Relaxed structures: amorphous Ge27Se66S7

A learned potential made each cell by melting and quenching, and DFT then relaxed it at 0 K.

A cell of the glass, with its volume free (27 Ge, 7 S and 66 Se atoms), relaxed in r2SCAN+rVV10:
100
Lattice="14.4046 0 0 0 14.4046 0 0 0 14.4046" pbc="T T T"
Se 9.338 0.703 0.194
Ge 0.646 8.045 0.337
Se 2.701 9.238 0.301
S 9.606 6.501 0.466
Se 13.389 0.211 0.686
Se 13.395 9.655 0.867
Se 7.156 0.745 1.042
Ge 6.925 12.782 0.983
Se 6.695 8.457 1.206
Se 4.629 12.349 1.333
Se 2.197 1.668 1.621
Ge 8.725 9.632 1.612
Se 11.943 13.016 1.677
Se 0.979 6.258 1.902
Se 1.358 12.215 2.259
Se 5.326 3.719 2.449
Se 4.457 5.851 2.365
Se 8.44 11.819 2.546
Ge 0.814 14.354 2.549
Ge 10.066 6.47 2.718
S 11.983 5.402 2.906
Ge 3.562 2.4 3.402
Se 9.995 8.734 3.416
Ge 13.712 6.686 3.519
Se 8.464 4.949 3.655
Se 4.814 12.003 3.678
Se 10.302 1.171 3.939
Ge 11.997 13.893 3.914
Se 5.068 0.774 4.227
Se 13.665 8.951 4.193
Se 4.197 9.876 4.213
Se 13.946 0.757 4.385
Ge 4.848 6.654 4.608
Se 6.229 8.592 4.657
Se 2.103 3.506 4.863
Se 11.646 11.795 4.967
Se 2.65 7.332 5.147
Se 7.561 13.309 5.342
S 14.174 5.772 5.539
Ge 9.09 0.651 5.893
Ge 9.117 4.344 5.894
Se 5.578 5.053 6.17
Ge 13.648 7.803 6.299
Se 2.527 13.182 6.312
Ge 4.396 0.282 6.44
Se 7.723 2.495 6.447
Se 11.386 3.99 6.464
Ge 3.533 3.947 6.698
Se 11.374 7.963 6.864
Se 8.541 10.762 6.939
Ge 10.564 12.063 7.091
Se 6.302 13.51 7.333
S 8.641 5.95 7.392
Ge 2.548 7.321 7.514
Se 10.397 14.327 7.719
Ge 10.845 5.867 7.827
Se 4.348 10.375 7.859
Se 4.103 2.048 7.989
Se 0.585 8.543 8.092
Se 2.309 5.101 8.356
Se 1.644 13.21 8.479
Se 8.72 9.272 8.743
Se 12.093 11.299 8.732
Se 4.348 8.222 8.759
Ge 3.134 11.623 9.521
Se 13.879 3.007 9.715
S 10.342 2.307 9.879
Se 6.874 4.086 10.006
Se 11.429 5.974 10.138
Se 8.486 10.798 10.493
Se 4.941 12.808 10.537
Ge 11.852 3.697 10.74
Ge 10.814 11.195 10.761
Se 7.456 0.471 11.027
Ge 8.437 2.601 11.001
Se 1.721 10.477 11.06
Se 2.836 2.611 11.193
Se 12.285 9.451 11.495
Ge 0.555 2.1 11.633
Se 14.284 14.219 11.61
Se 8.372 7.462 11.831
Ge 7.369 5.315 11.964
Se 2.44 6.728 11.964
Se 11.02 13.235 12
Se 5.344 9.691 12.052
Ge 3.111 9.013 12.368
Se 0.222 7.239 12.514
Se 3.783 13.542 12.48
Ge 8.819 13.822 12.665
Se 4.105 1.409 12.769
Se 11.948 3.28 13.107
Se 8.708 3.689 13.089
Se 5.412 5.892 13.17
Ge 6.526 8.006 13.253
S 7.394 12.194 13.269
Se 14.266 3.341 13.526
Se 0.561 13.418 13.734
Ge 11.721 8.884 13.759
S 11.439 6.627 14.002
Se 9.797 10.166 13.973

A cell of the glass, with its volume free (27 Ge, 7 S and 66 Se atoms), relaxed in r2SCAN+rVV10:
100
Lattice="14.5326 0 0 0 14.5326 0 0 0 14.5326" pbc="T T T"
Ge 7.239 0.973 0.044
Se 10.225 8.662 0.031
Se 12.591 0.569 0.273
Ge 14.222 11.277 0.295
Se 1.093 13.177 0.643
Se 7.417 13.285 0.816
Se 4.51 11.188 1.119
Se 5.582 2.174 1.282
Ge 12.823 2.685 1.421
Ge 8.237 6.612 1.746
Se 6.987 8.621 1.746
Se 10.536 7.172 1.825
Se 3.018 7.679 1.963
Se 12.816 10.491 2.026
Se 0.409 2.416 2.549
Se 10.861 3.248 2.708
Ge 3.303 9.919 2.763
Ge 8.626 13.532 2.838
Se 10.976 13.49 2.906
Se 13.602 5.985 3.153
Se 7.591 4.889 3.272
Se 14.407 9.275 3.275
Ge 5.977 1.173 3.439
Se 4.202 6.51 3.624
Se 5.031 13.492 3.584
Se 8.295 1.089 3.836
Ge 5.904 8.146 3.786
Se 9.61 10.187 3.876
Se 1.433 10.902 3.885
Se 7.74 11.63 4.016
Ge 0.211 4.168 4.189
Ge 11.829 4.794 4.234
S 4.775 9.954 4.438
Ge 10.863 11.967 4.756
Se 5.08 2.365 5.328
Ge 8.204 5.973 5.28
Se 2.105 4.68 5.529
Se 10.544 6.385 5.458
S 7.24 7.968 5.558
Se 13.069 11.728 5.604
Se 13.136 3.66 5.849
Se 4.503 13.504 5.908
Se 0.875 6.526 6.524
Se 2.423 8.279 6.664
Se 9.809 12.883 6.696
Se 6.658 1.651 6.882
S 6.382 13.861 6.874
Se 7.191 4.723 7.038
Se 1.817 1.367 7.369
Ge 12.058 12.931 7.412
Se 1.161 12.299 7.486
Se 12.846 0.609 7.567
Se 13.196 8.857 7.6
Se 10.725 3.538 8.255
Ge 0.385 14.378 8.444
Se 3.605 0.656 8.716
Ge 8.848 4.915 8.738
Se 9.057 7.297 8.74
Ge 14.392 10.689 8.721
Ge 2.758 8.357 9.049
Se 5.073 9.012 9.176
S 8.859 0.306 9.359
Se 13.074 7.329 9.398
Se 12.59 12.017 9.541
Se 2.11 6.209 9.809
Ge 9.795 2.246 10.028
Se 3.689 2.367 10.293
Ge 10.863 7.601 10.26
Se 1.392 9.887 10.345
Se 6.802 12.184 10.526
Se 7.993 3.689 10.605
Se 5.606 5.623 10.646
Se 0.585 14.391 10.846
S 0.178 3.702 10.932
Ge 5.58 7.932 11.225
Ge 1.577 1.962 11.337
Ge 8.032 14.085 11.323
Se 10.568 9.702 11.392
Se 11.642 2.043 11.474
Se 10.666 5.899 11.88
Se 7.66 8.818 12.018
Se 12.911 9.737 11.96
Ge 2.772 6.388 12.091
Se 3.588 12.628 12.27
Se 6.392 0.945 12.351
Se 4.434 4.708 12.465
Se 5.74 11.524 12.483
S 3.874 8.27 12.633
Se 9.859 13.355 12.673
Se 13.015 11.895 12.889
Ge 0.243 4.066 13.143
Ge 9.053 7.167 13.116
Ge 10.713 0.946 13.351
Se 1.015 6.246 13.65
Se 1.676 2.264 13.713
Se 1.345 9.71 14.187
Se 12.725 4.372 14.307
S 7.9 5.652 14.276
Ge 2.701 11.694 14.251
Se 9.181 2.331 14.511

A cell of the glass, with its volume free (27 Ge, 7 S and 66 Se atoms), relaxed in r2SCAN+rVV10:
100
Lattice="14.4411 0 0 0 14.4411 0 0 0 14.4411" pbc="T T T"
Se 3.749 5.773 0.091
Se 4.156 12.089 0.127
Se 2.95 0.884 0.229
Ge 5.955 6.699 0.249
Ge 4.055 9.744 0.445
Ge 12.929 3.004 0.641
Se 13.751 10.918 0.573
Se 12.557 8.479 0.798
Ge 2.2 13.21 0.975
Ge 1.533 2.52 1.297
Se 6.107 8.89 1.255
Se 11.48 4.69 1.511
S 2.265 8.928 1.548
Se 7.402 5.487 1.694
Se 6.095 14.079 2.239
Se 10.39 11.801 2.252
Se 9.847 1.441 2.356
Se 3.606 3.124 2.355
Se 13.999 1.919 2.486
Se 12.628 12.004 2.511
Se 9.63 9.757 3.221
Se 6.4 11.975 3.235
Se 2.271 12.696 3.309
Ge 7.768 0.891 3.382
Ge 2.884 7.9 3.488
Se 4.909 6.654 3.805
Se 1.377 6.069 3.852
Se 6.652 2.934 3.956
Ge 3.365 4.783 4.042
Se 1.825 0.406 4.1
Se 12.424 6.92 4.087
Se 12.242 14.357 4.915
Se 2.615 9.716 4.991
Se 13.019 8.928 5.146
Se 9.72 4.294 5.346
Ge 10.74 9.627 5.279
Ge 6.525 12.953 5.407
Se 8.508 14.262 5.361
Ge 0.094 14.377 5.645
Se 6.364 9.355 5.703
Ge 5.4 2.121 5.814
Se 4.625 14.318 5.785
Ge 11.079 6.167 5.902
Se 3.474 3.523 6.096
Se 9.401 7.838 6.098
Se 0.061 12.097 6.414
Ge 4.182 8.936 6.615
Se 10.725 2.655 6.711
Ge 12.239 12.835 6.756
Se 6.788 11.229 7.044
Se 10.504 11.287 6.985
Se 3.517 6.749 7.226
Se 0.665 1.423 7.385
Se 6.974 2.586 7.565
Se 12.299 5.865 7.901
Se 7.574 5.828 8.408
Ge 10.899 4.077 8.608
Se 4.025 9.976 8.745
Se 12.037 14.049 8.799
Ge 14.394 14.397 9.136
Ge 2.879 7.914 9.193
Se 1.314 12.397 9.165
Se 8.978 8.961 9.26
S 4.99 13.601 9.26
S 7.133 7.714 9.388
Se 5.695 2.815 9.52
S 0.809 8.653 9.56
Se 8.928 4.541 9.874
Se 8.622 0.31 10.037
S 12.008 2.78 10.053
Ge 6.292 0.649 10.296
Se 2.459 1.725 10.541
Se 0.275 5.025 10.549
Se 3.542 6.18 10.67
Se 10.567 11.666 10.903
Ge 3.651 14.109 11.002
Ge 14.393 7.315 11.137
Se 0.301 1.105 11.184
Se 12.1 7.914 11.178
Ge 8.91 9.98 11.402
Se 2.125 12.374 11.403
Se 12.635 4.318 11.471
Se 7.02 11.398 11.715
Ge 8.731 13.055 11.686
Se 5.44 0.344 12.483
Se 7.055 6.246 12.619
Se 4.148 9.169 12.584
Ge 2.981 7.149 12.758
Se 12.278 11.42 13.091
S 0.828 7.608 13.173
Ge 11.669 9.095 13.232
S 9.425 8.924 13.283
Se 7.96 2.678 13.419
Se 11.815 1.51 13.586
Se 0.478 3.756 13.994
Se 10.692 5.657 13.98
Se 8.837 13.559 13.997
Ge 8.419 4.923 14.053
Ge 9.609 1.321 14.435
Se 0.162 13.256 14.366

A cell of the glass, with its volume free (27 Ge, 7 S and 66 Se atoms), relaxed in r2SCAN+rVV10:
100
Lattice="14.427 0 0 0 14.427 0 0 0 14.427" pbc="T T T"
Ge 8.517 14.318 0.019
Se 6.793 12.776 0.634
Se 9.18 7.471 0.995
Se 11.736 2.2 1.177
Se 12.276 10.167 1.249
Se 3.331 13.442 1.163
Ge 14.009 8.556 1.336
Se 8.52 3.537 1.397
Se 8.017 1.329 1.887
Se 12.784 6.659 2.093
Ge 11.079 8.318 2.141
Se 1.098 1.452 2.403
Se 6.234 9.608 2.354
Se 0.975 11.461 2.506
Se 1.963 5.068 2.831
S 1.157 9.307 2.806
Ge 13.209 1.464 2.893
Se 5.784 5.765 2.913
Ge 8.13 8.298 2.957
Se 10.147 4.096 3.066
Se 12.355 13.685 3.158
Se 4.413 14.03 3.258
S 5.86 3.697 3.691
Ge 1.083 3.198 4.017
Se 10.009 9.2 4.082
Ge 6.096 10.874 4.347
Se 7.946 12.36 4.338
Ge 14.041 12.443 4.271
Se 7.364 6.65 4.449
Se 4.044 12.132 4.506
Se 13.221 3.075 4.663
Se 2.595 6.332 4.699
Se 9.13 3.283 5.012
S 13.882 7.653 5.222
Se 10.348 1.291 5.304
Se 0.992 13.931 5.53
Se 12.689 11.112 5.673
Se 2.529 2.667 5.845
Se 5.92 4.028 5.876
Ge 3.661 4.735 6.035
Se 6.327 9.454 6.244
Ge 14.206 9.458 6.474
Se 1.992 10.262 6.518
Se 10.9 5.962 6.691
Ge 7.784 12.778 6.652
Se 6.858 0.523 6.838
Ge 13.129 6.725 7.113
Se 11.531 1.586 7.311
Ge 1.303 12.423 7.308
S 9.905 12.752 7.371
Se 14.171 4.642 7.544
Se 6.268 11.283 7.74
Se 3.554 6.053 8.003
Se 9.742 9.407 8.077
Ge 9.894 7.09 8.484
Ge 10.032 0.211 8.573
Se 7.596 6.444 8.6
Se 13.521 8.55 8.566
Se 13.922 12.199 8.843
Se 2.971 13.195 8.803
Se 7.798 1.028 8.927
Ge 1.672 4.941 8.905
Se 2.271 2.636 9.178
S 9.463 3.61 10.254
Ge 1.381 12.238 10.307
S 11.114 6.938 10.366
Ge 9.277 9.896 10.365
Se 5.725 3.753 10.525
Ge 7.739 5.023 10.492
Se 13.107 3.531 10.627
Se 8.191 12.014 10.625
Se 11.157 0.069 10.669
Se 5.383 8.859 10.683
Se 2.029 9.966 10.736
Se 1.38 6.169 10.889
Ge 11.146 4.804 11.079
Se 1.985 2.333 11.508
Se 11.309 10.447 11.513
Ge 7.576 8.477 11.575
Se 4.81 12.536 11.677
Ge 10.219 12.56 11.706
Se 1.117 13.426 12.347
Se 7.577 0.811 12.458
Ge 2.049 4.51 12.458
Se 7.957 6.289 12.466
Ge 5.224 10.337 12.551
Se 5.507 3.48 12.848
Ge 13.204 3.522 12.996
Ge 1.562 9.943 13.053
Ge 5.72 13.96 13.338
Se 11.324 4.93 13.429
Se 14.371 11.696 13.384
Se 4.089 5.229 13.498
Se 0.377 7.958 13.603
Se 7.305 9.779 13.558
Se 12.893 1.298 13.746
S 0.55 4.401 14.098
Se 10.472 13.042 14.055
Se 3.617 9.804 14.241
Se 3.993 0.87 14.353

A cell of the glass, with its volume free (27 Ge, 7 S and 66 Se atoms), relaxed in r2SCAN+rVV10:
100
Lattice="14.422 0 0 0 14.422 0 0 0 14.422" pbc="T T T"
Ge 2.894 4.527 0.117
S 5.23 9.562 0.12
Se 11.456 13.391 0.1
Se 2.565 6.863 0.337
Ge 11.256 11.032 0.434
Ge 10.112 4.72 0.704
Se 7.874 0.761 0.879
Se 11.657 6.555 0.872
Se 4.852 3.595 1.141
Ge 6.309 5.448 1.077
Se 8.751 8.354 1.145
Se 0.952 3.697 1.246
Se 11.33 2.802 1.427
Se 0.391 12.777 1.655
Ge 6.484 8.782 1.783
Se 7.488 13.049 1.831
Se 8.245 4.555 2.123
Ge 9.758 1.2 2.223
Se 11.337 13.88 2.39
S 5.607 6.912 2.608
Se 11.632 10.295 2.631
Se 0.57 8.995 2.792
Se 4.053 1.208 2.86
Ge 13.88 11.077 2.999
Se 2.806 9.538 3.211
Se 6.129 10.483 3.38
Se 13.618 5.559 3.829
Se 10.4 7.364 3.854
Se 3.85 13.563 3.941
Se 2.68 4.898 4.212
Ge 7.702 13.501 4.173
Se 8.954 1.108 4.495
Ge 3.94 2.895 4.592
Se 0.446 1.801 4.883
Se 6.098 3.878 5.007
Ge 0.625 4.173 5.135
Se 13.825 12.12 5.124
Ge 11.734 5.957 5.222
Ge 7.66 9.953 5.159
Se 9.078 11.855 5.325
Se 11.09 3.7 5.439
Se 8.605 7.758 5.357
Se 5.639 13.523 5.444
Ge 2.967 8.896 5.535
Se 5.001 7.75 6.048
S 1.294 7.526 6.123
Se 12.955 10.244 6.19
Se 3.579 1.911 6.719
Ge 5.785 2.733 7.034
Se 6.21 9.488 7.037
Se 2.475 10.709 7.012
Se 9.457 3.999 7.093
Ge 14.369 1.962 7.217
S 11.888 6.929 7.249
Ge 0.538 9.348 7.188
Se 7.415 1.04 7.468
Se 12.168 1.16 7.502
Se 0.342 4.293 7.487
Ge 10.621 5.532 8.476
Se 9.94 13.678 8.505
Se 9.757 9.965 8.589
Se 1 0.572 8.867
S 6.668 12.12 9.008
Se 6.065 3.947 9.075
Ge 13.166 14.383 9.307
Se 8.577 6.349 9.416
Se 14.334 8.888 9.423
Se 12.586 12.085 9.413
Ge 6.891 1.786 9.65
Ge 8.802 11.871 9.593
Se 12.051 4.533 10.094
Se 5.791 8.063 10.236
Se 0.215 11.072 10.172
S 4.987 0.841 10.314
Ge 9.271 8.4 10.329
Se 3.508 11.987 10.353
Ge 10.057 0.11 10.731
Ge 5.552 13.13 10.666
Se 8.657 1.958 11.205
Se 12.209 0.857 11.36
Se 3.858 8.485 11.44
Se 7.432 9.288 11.548
Se 11.259 8.115 11.553
Se 9.3 12.491 11.827
Ge 11.338 5.769 11.977
Se 0.686 3.075 12.194
Se 2.972 3.631 12.322
Ge 2.757 12.417 12.531
Se 0.635 13.518 12.47
Se 9.362 4.808 12.882
Se 6.307 12.899 12.903
Se 6.303 6.174 13.249
Se 12.935 10.191 13.403
S 2.077 10.514 13.523
Ge 4.482 7.657 13.593
Se 13.016 5.519 13.65
Se 4.266 13.78 13.732
Ge 0.222 11.697 13.979
Se 9.094 10.204 14.145
Se 0.557 1.884 14.195

A cell of the glass, with its volume free (27 Ge, 7 S and 66 Se atoms), relaxed in r2SCAN+rVV10:
100
Lattice="14.5933 0 0 0 14.5933 0 0 0 14.5933" pbc="T T T"
Se 13.342 3.643 0.045
Ge 1.105 3.995 0.141
Se 9.841 12.576 0.148
Se 7.476 0.547 0.182
Se 3.556 13.82 0.32
Ge 0.334 7.57 0.368
Se 11.575 14.165 0.505
Se 1.37 9.704 0.657
Se 2.035 6.019 0.921
Se 9.945 9.09 0.909
Se 2.402 2.492 1.472
Se 13.105 7.088 1.799
Se 5.671 10.876 1.852
Ge 10.503 11.15 1.933
Se 6.196 3.146 2.138
Se 12.843 11.23 2.217
Se 5.46 5.394 2.287
Ge 4.086 12.626 2.263
Se 9.702 5.49 2.397
Se 14.244 0.065 2.727
Ge 9.68 7.83 2.893
Ge 1.996 9.744 2.957
Ge 13.027 9.039 3.134
Ge 0.895 2.044 3.238
S 2.282 11.931 3.368
Se 4.057 8.639 3.512
Se 10.337 1.509 3.599
Se 9.086 12.2 3.565
Se 5.043 14.326 3.622
Se 13.656 3.482 3.66
Se 7.573 8.396 3.786
Ge 12.67 1.323 3.981
Ge 6.816 6.171 4.12
Se 8.766 4.86 4.451
Se 2.371 5.342 4.476
Se 11.213 8.521 4.579
Se 0.354 9.167 4.551
Se 2.258 1.888 5.276
Ge 3.61 7.157 5.332
Se 5.565 12.871 5.392
Se 13.829 6.387 5.907
Ge 9.389 11.988 5.912
Ge 10.353 1.072 5.95
Se 12.611 0.417 6.179
Se 5.672 6.301 6.194
Ge 1.152 5.111 6.486
Se 8.763 14.131 6.745
S 11.29 11.243 6.846
Se 1.914 13.604 6.849
Se 0.821 2.767 6.888
Ge 4.261 13.838 7.115
Se 12.233 5.277 7.211
Se 2.466 8.121 7.192
Se 7.84 10.683 7.177
Se 9.793 2.912 7.378
Se 1.866 11.3 7.454
Se 4.838 1.51 7.686
Se 9.648 7.658 7.834
Ge 9.909 9.99 8.107
Se 2.359 6.06 8.316
Se 11.659 6.866 8.814
S 5.032 12.619 8.815
Se 10.451 1.492 9.206
Se 5.38 8.447 9.33
S 13.204 12.501 9.326
Ge 3.19 11.537 9.416
Se 3.574 1.649 9.641
Se 0.102 9.241 9.848
Se 5.808 4.935 10.053
Se 9.465 5.014 10.419
Se 10.359 10.061 10.431
Se 7.451 1.621 10.667
S 13.018 4.107 10.667
Se 3.92 9.717 10.715
Ge 10.959 3.233 10.781
Ge 14.579 11.434 10.757
Ge 11.69 11.976 10.882
Ge 5.798 7.021 11.187
Se 2.016 12.537 11.24
Ge 5.232 1.224 11.343
Ge 7.548 3.904 11.263
Se 10.226 13.753 11.424
Se 1.255 8.117 11.536
S 5.39 13.618 11.825
Se 13.902 0.659 12.116
Se 7.599 8.097 12.33
Ge 13.916 3.028 12.4
Se 1.576 3.703 12.391
Se 13.164 11.457 12.676
Se 4.052 6.618 12.766
Se 13.998 7.276 12.828
Ge 11.681 0.372 12.855
Se 10.555 2.451 12.995
Se 4.428 2.45 13.229
S 7.656 4.306 13.479
Ge 5.738 13.682 14.018
Se 4.612 8.351 14.268
Se 6.534 11.471 14.319
Ge 6.465 2.675 14.417
Se 6.832 7.739 14.536
